Relaxed structures from a DFT study of IrCp adsorbed on Ir(211)

They can include metastable forms and reference structures, such as a clean host or a free molecule. Learned potentials proposed many of the starting structures, and made any amorphous part.

A slab (C5H5Ir73), relaxed in rev-vdW-DF2 with the first 36 atoms held:
83
Lattice="10.5678 0 0 -2.1136 10.3543 0 0 0 25" pbc="T T F"
Ir 9.511 0.863 6
Ir 7.397 2.589 6
Ir 5.284 4.314 6
Ir 3.17 6.04 6
Ir 1.057 7.766 6
Ir -1.057 9.492 6
Ir 3.523 0 6.788
Ir 1.409 1.726 6.788
Ir -0.705 3.451 6.788
Ir 7.75 5.177 6.788
Ir 5.636 6.903 6.788
Ir 3.523 8.629 6.788
Ir 5.988 0.863 7.575
Ir 3.875 2.589 7.575
Ir 1.761 4.314 7.575
Ir -0.352 6.04 7.575
Ir 8.102 7.766 7.575
Ir 5.988 9.492 7.575
Ir 0 0 8.363
Ir 8.454 1.726 8.363
Ir 6.341 3.451 8.363
Ir 4.227 5.177 8.363
Ir 2.114 6.903 8.363
Ir 0 8.629 8.363
Ir 2.466 0.863 9.151
Ir 0.352 2.589 9.151
Ir 8.806 4.314 9.151
Ir 6.693 6.04 9.151
Ir 4.579 7.766 9.151
Ir 2.466 9.492 9.151
Ir 7.045 0 9.938
Ir 4.932 1.726 9.938
Ir 2.818 3.451 9.938
Ir 0.705 5.177 9.938
Ir -1.409 6.903 9.938
Ir 7.045 8.629 9.938
Ir 9.491 0.851 10.704
Ir 7.379 2.573 10.717
Ir 5.272 4.299 10.716
Ir 3.159 6.019 10.717
Ir 1.049 7.743 10.704
Ir -1.073 9.471 10.723
Ir 1.382 1.69 11.469
Ir 9.84 3.434 11.456
Ir 7.73 5.15 11.459
Ir 5.613 6.878 11.459
Ir 3.51 8.602 11.456
Ir 1.38 10.32 11.468
Ir 8.098 7.761 12.233
Ir 5.993 0.871 12.254
Ir 3.867 2.58 12.263
Ir 1.768 4.321 12.255
Ir -0.353 6.057 12.26
Ir 6.005 9.494 12.259
Ir 8.457 1.717 13.131
Ir 6.345 3.454 13.148
Ir 4.228 5.181 13.148
Ir 2.104 6.904 13.131
Ir 10.559 0.024 13.168
Ir 0.026 8.624 13.169
Ir 2.457 0.851 13.817
Ir 0.329 2.611 13.788
Ir 8.796 4.301 13.781
Ir 6.688 6.034 13.779
Ir 4.568 7.752 13.781
Ir 2.492 9.473 13.788
Ir 4.889 1.656 14.502
Ir 2.758 3.394 14.503
Ir 0.646 5.11 14.502
Ir 9.108 6.848 14.513
Ir 7.002 8.569 14.513
Ir 4.878 10.284 14.502
Ir -1.131 9.402 15.402
H 2.809 0.983 16.786
C 2.066 0.216 16.988
H 0.135 1.383 17.017
C 0.65 0.432 17.128
H 1.187 8.685 17.096
C 0.217 9.17 17.168
C -1.034 8.524 17.443
C 8.497 9.524 17.423
H -1.175 7.463 17.633
H 7.437 9.351 17.59

A slab (C5H5Ir73), relaxed in rev-vdW-DF2 with the first 36 atoms held:
83
Lattice="10.5678 0 0 -2.1136 10.3543 0 0 0 25" pbc="T T F"
Ir 9.511 0.863 6
Ir 7.397 2.589 6
Ir 5.284 4.314 6
Ir 3.17 6.04 6
Ir 1.057 7.766 6
Ir -1.057 9.492 6
Ir 3.523 0 6.788
Ir 1.409 1.726 6.788
Ir -0.705 3.451 6.788
Ir 7.75 5.177 6.788
Ir 5.636 6.903 6.788
Ir 3.523 8.629 6.788
Ir 5.988 0.863 7.575
Ir 3.875 2.589 7.575
Ir 1.761 4.314 7.575
Ir -0.352 6.04 7.575
Ir 8.102 7.766 7.575
Ir 5.988 9.492 7.575
Ir 0 0 8.363
Ir 8.454 1.726 8.363
Ir 6.341 3.451 8.363
Ir 4.227 5.177 8.363
Ir 2.114 6.903 8.363
Ir 0 8.629 8.363
Ir 2.466 0.863 9.151
Ir 0.352 2.589 9.151
Ir 8.806 4.314 9.151
Ir 6.693 6.04 9.151
Ir 4.579 7.766 9.151
Ir 2.466 9.492 9.151
Ir 7.045 0 9.938
Ir 4.932 1.726 9.938
Ir 2.818 3.451 9.938
Ir 0.705 5.177 9.938
Ir -1.409 6.903 9.938
Ir 7.045 8.629 9.938
Ir 9.503 0.853 10.712
Ir 7.388 2.569 10.715
Ir 5.273 4.292 10.701
Ir 3.153 6.021 10.716
Ir 1.036 7.749 10.71
Ir -1.073 9.477 10.714
Ir 1.39 1.711 11.461
Ir 9.854 3.433 11.458
Ir 7.737 5.154 11.461
Ir 5.614 6.883 11.467
Ir 3.505 8.604 11.468
Ir 1.388 10.337 11.465
Ir 5.997 0.868 12.26
Ir 3.867 2.601 12.265
Ir 1.758 4.316 12.273
Ir -0.33 6.027 12.284
Ir 8.11 7.774 12.261
Ir 5.988 9.493 12.251
Ir 6.343 3.446 13.127
Ir 4.269 5.138 13.086
Ir 2.087 6.928 13.093
Ir 0.003 8.629 13.127
Ir 0.007 0.004 13.151
Ir 8.459 1.73 13.157
Ir 2.465 0.865 13.779
Ir 0.336 2.565 13.764
Ir 8.791 4.307 13.774
Ir 6.693 6.026 13.786
Ir 2.451 9.502 13.792
Ir 4.551 7.732 13.877
Ir 4.893 1.657 14.504
Ir 9.079 6.856 14.5
Ir 6.984 8.548 14.497
Ir 4.866 10.284 14.5
Ir 2.815 3.422 14.599
Ir 0.629 5.167 14.67
Ir 3.142 6.05 15.277
C 0.777 4.047 16.577
H -0.076 3.378 16.693
C 2.184 3.557 16.653
C 0.746 5.455 16.863
H 2.378 2.582 17.114
C 2.981 4.736 17.064
C 2.126 5.886 17.174
H -0.13 5.996 17.221
H 3.977 4.644 17.499
H 2.343 6.78 17.762

A slab (C5H5Ir73), relaxed in rev-vdW-DF2 with the first 36 atoms held:
83
Lattice="10.5678 0 0 -2.1136 10.3543 0 0 0 25" pbc="T T F"
Ir 9.511 0.863 6
Ir 7.397 2.589 6
Ir 5.284 4.314 6
Ir 3.17 6.04 6
Ir 1.057 7.766 6
Ir -1.057 9.492 6
Ir 3.523 0 6.788
Ir 1.409 1.726 6.788
Ir -0.705 3.451 6.788
Ir 7.75 5.177 6.788
Ir 5.636 6.903 6.788
Ir 3.523 8.629 6.788
Ir 5.988 0.863 7.575
Ir 3.875 2.589 7.575
Ir 1.761 4.314 7.575
Ir -0.352 6.04 7.575
Ir 8.102 7.766 7.575
Ir 5.988 9.492 7.575
Ir 0 0 8.363
Ir 8.454 1.726 8.363
Ir 6.341 3.451 8.363
Ir 4.227 5.177 8.363
Ir 2.114 6.903 8.363
Ir 0 8.629 8.363
Ir 2.466 0.863 9.151
Ir 0.352 2.589 9.151
Ir 8.806 4.314 9.151
Ir 6.693 6.04 9.151
Ir 4.579 7.766 9.151
Ir 2.466 9.492 9.151
Ir 7.045 0 9.938
Ir 4.932 1.726 9.938
Ir 2.818 3.451 9.938
Ir 0.705 5.177 9.938
Ir -1.409 6.903 9.938
Ir 7.045 8.629 9.938
Ir 9.499 0.848 10.716
Ir 7.386 2.568 10.717
Ir 5.277 4.292 10.704
Ir 3.154 6.02 10.723
Ir 1.036 7.754 10.704
Ir -1.075 9.476 10.717
Ir 1.389 1.698 11.459
Ir 9.84 3.426 11.459
Ir 7.737 5.151 11.456
Ir 5.607 6.869 11.468
Ir 3.495 8.593 11.469
Ir 1.386 10.336 11.456
Ir 1.757 4.31 12.233
Ir 5.995 0.869 12.254
Ir 3.874 2.605 12.26
Ir -0.336 6.043 12.259
Ir 8.107 7.774 12.254
Ir 5.981 9.482 12.263
Ir 0.004 0.002 13.148
Ir 8.456 1.73 13.148
Ir 6.331 3.453 13.131
Ir 0.003 8.619 13.13
Ir 4.253 5.173 13.169
Ir 2.104 6.927 13.168
Ir 2.455 0.849 13.781
Ir 0.347 2.583 13.779
Ir 8.795 4.301 13.781
Ir 6.72 6.021 13.788
Ir 4.57 7.754 13.817
Ir 2.443 9.513 13.788
Ir 4.873 1.659 14.502
Ir 2.767 3.397 14.513
Ir 0.661 5.118 14.513
Ir 9.105 6.832 14.502
Ir 7.003 8.559 14.502
Ir 4.872 10.297 14.503
Ir 3.097 5.95 15.402
H 4.932 7.877 16.787
C 4.187 7.112 16.989
H 2.261 8.288 17.02
H 5.413 5.222 17.094
C 2.772 7.334 17.13
C 4.444 5.711 17.167
C 3.191 5.07 17.441
C 2.159 6.074 17.423
H 3.046 4.01 17.63
H 1.098 5.906 17.59

A slab (C5H5Ir73), relaxed in rev-vdW-DF2 with the first 36 atoms held:
83
Lattice="10.5678 0 0 -2.1136 10.3543 0 0 0 25" pbc="T T F"
Ir 9.511 0.863 6
Ir 7.397 2.589 6
Ir 5.284 4.314 6
Ir 3.17 6.04 6
Ir 1.057 7.766 6
Ir -1.057 9.492 6
Ir 3.523 0 6.788
Ir 1.409 1.726 6.788
Ir -0.705 3.451 6.788
Ir 7.75 5.177 6.788
Ir 5.636 6.903 6.788
Ir 3.523 8.629 6.788
Ir 5.988 0.863 7.575
Ir 3.875 2.589 7.575
Ir 1.761 4.314 7.575
Ir -0.352 6.04 7.575
Ir 8.102 7.766 7.575
Ir 5.988 9.492 7.575
Ir 0 0 8.363
Ir 8.454 1.726 8.363
Ir 6.341 3.451 8.363
Ir 4.227 5.177 8.363
Ir 2.114 6.903 8.363
Ir 0 8.629 8.363
Ir 2.466 0.863 9.151
Ir 0.352 2.589 9.151
Ir 8.806 4.314 9.151
Ir 6.693 6.04 9.151
Ir 4.579 7.766 9.151
Ir 2.466 9.492 9.151
Ir 7.045 0 9.938
Ir 4.932 1.726 9.938
Ir 2.818 3.451 9.938
Ir 0.705 5.177 9.938
Ir -1.409 6.903 9.938
Ir 7.045 8.629 9.938
Ir 9.503 0.849 10.713
Ir 7.386 2.57 10.715
Ir 5.274 4.289 10.694
Ir 3.159 6.016 10.717
Ir 1.039 7.75 10.712
Ir -1.078 9.477 10.712
Ir 1.389 1.71 11.463
Ir 9.848 3.427 11.461
Ir 7.735 5.151 11.466
Ir 5.61 6.876 11.475
Ir 3.508 8.598 11.468
Ir 1.388 10.337 11.455
Ir 6.007 0.872 12.254
Ir 3.868 2.607 12.261
Ir 1.732 4.324 12.275
Ir -0.342 6.038 12.262
Ir 8.111 7.764 12.274
Ir 5.989 9.495 12.252
Ir 0.002 0 13.15
Ir 6.338 3.452 13.124
Ir 2.098 6.943 13.087
Ir 0.008 8.627 13.114
Ir 8.455 1.729 13.157
Ir 4.253 5.165 13.152
Ir 2.459 0.845 13.781
Ir 0.347 2.564 13.783
Ir 8.805 4.299 13.777
Ir 6.694 6.02 13.79
Ir 2.451 9.516 13.779
Ir 4.551 7.746 13.87
Ir 4.88 1.659 14.5
Ir 2.813 3.38 14.512
Ir 9.088 6.869 14.503
Ir 6.983 8.549 14.5
Ir 4.865 10.285 14.503
Ir 0.651 5.138 14.642
Ir 3.108 5.928 15.314
C 0.466 6.322 16.468
H 1.719 8.228 16.485
C 1.708 7.146 16.61
C 0.855 4.956 16.787
H -0.511 6.74 16.761
H 0.183 4.202 17.201
C 2.297 5.016 17.174
C 2.693 6.397 17.338
H 2.819 4.17 17.621
H 3.536 6.789 17.909

A slab (C5H5Ir73), relaxed in rev-vdW-DF2 with the first 36 atoms held:
83
Lattice="10.5678 0 0 -2.1136 10.3543 0 0 0 25" pbc="T T F"
Ir 9.511 0.863 6
Ir 7.397 2.589 6
Ir 5.284 4.314 6
Ir 3.17 6.04 6
Ir 1.057 7.766 6
Ir -1.057 9.492 6
Ir 3.523 0 6.788
Ir 1.409 1.726 6.788
Ir -0.705 3.451 6.788
Ir 7.75 5.177 6.788
Ir 5.636 6.903 6.788
Ir 3.523 8.629 6.788
Ir 5.988 0.863 7.575
Ir 3.875 2.589 7.575
Ir 1.761 4.314 7.575
Ir -0.352 6.04 7.575
Ir 8.102 7.766 7.575
Ir 5.988 9.492 7.575
Ir 0 0 8.363
Ir 8.454 1.726 8.363
Ir 6.341 3.451 8.363
Ir 4.227 5.177 8.363
Ir 2.114 6.903 8.363
Ir 0 8.629 8.363
Ir 2.466 0.863 9.151
Ir 0.352 2.589 9.151
Ir 8.806 4.314 9.151
Ir 6.693 6.04 9.151
Ir 4.579 7.766 9.151
Ir 2.466 9.492 9.151
Ir 7.045 0 9.938
Ir 4.932 1.726 9.938
Ir 2.818 3.451 9.938
Ir 0.705 5.177 9.938
Ir -1.409 6.903 9.938
Ir 7.045 8.629 9.938
Ir 9.499 0.851 10.712
Ir 7.387 2.564 10.719
Ir 5.269 4.294 10.718
Ir 3.148 6.027 10.71
Ir 1.039 7.748 10.701
Ir -1.073 9.476 10.72
Ir 1.389 1.707 11.458
Ir 9.852 3.428 11.459
Ir 7.738 5.151 11.463
Ir 5.611 6.877 11.47
Ir 3.504 8.602 11.475
Ir 1.39 10.333 11.463
Ir 1.767 4.316 12.244
Ir 5.987 0.88 12.28
Ir 3.876 2.594 12.268
Ir -0.333 6.042 12.266
Ir 8.109 7.777 12.259
Ir 5.991 9.497 12.253
Ir 0.005 0.001 13.149
Ir 6.339 3.456 13.109
Ir 4.268 5.165 13.084
Ir 0.006 8.618 13.127
Ir 8.461 1.731 13.162
Ir 2.104 6.936 13.164
Ir 2.457 0.828 13.768
Ir 0.335 2.581 13.777
Ir 8.805 4.302 13.783
Ir 6.724 6.031 13.791
Ir 2.455 9.509 13.799
Ir 4.564 7.736 13.864
Ir 0.683 5.146 14.526
Ir 9.115 6.833 14.506
Ir 6.993 8.553 14.503
Ir 4.888 10.273 14.503
Ir 4.882 1.698 14.561
Ir 2.722 3.339 14.583
Ir 3.176 5.864 15.28
C 4.664 2.832 16.459
H 6.561 4.026 16.53
C 5.475 4.011 16.619
C 3.246 3.265 16.658
H 5.016 1.888 16.922
C 3.28 4.707 17.046
C 4.68 5.122 16.958
H 2.549 2.587 17.161
H 5.092 6.066 17.315
H 2.579 5.111 17.784
